Relaxed crystal structures

Sr2LuNbO6 (I4/m), relaxed in r2SCAN:
{"group": "I4/m", "cell": {"a": 5.751, "c": 8.335}, "sites": [["Sr", "4d", 0, 0.5, 0.25], ["Lu", "2a", 0, 0, 0], ["Nb", "2b", 0, 0, 0.5], ["O", "4e", 0, 0, 0.2609], ["O", "8h", 0.2038, 0.321, 0]]}

LuSn2NbO6 (I4/m), relaxed in r2SCAN:
{"group": "I4/m", "cell": {"a": 5.738, "c": 8.332}, "sites": [["Sn", "4d", 0, 0.5, 0.25], ["Lu", "2a", 0, 0, 0], ["Nb", "2b", 0, 0, 0.5], ["O", "4e", 0, 0, 0.2615], ["O", "8h", 0.196, 0.3305, 0]]}

Ba2LuNbO6 (I4/m), relaxed in r2SCAN:
{"group": "I4/m", "cell": {"a": 5.928, "c": 8.389}, "sites": [["Ba", "4d", 0, 0.5, 0.25], ["Lu", "2a", 0, 0, 0], ["Nb", "2b", 0, 0, 0.5], ["O", "4e", 0, 0, 0.2619], ["O", "8h", 0.2526, 0.2712, 0]]}
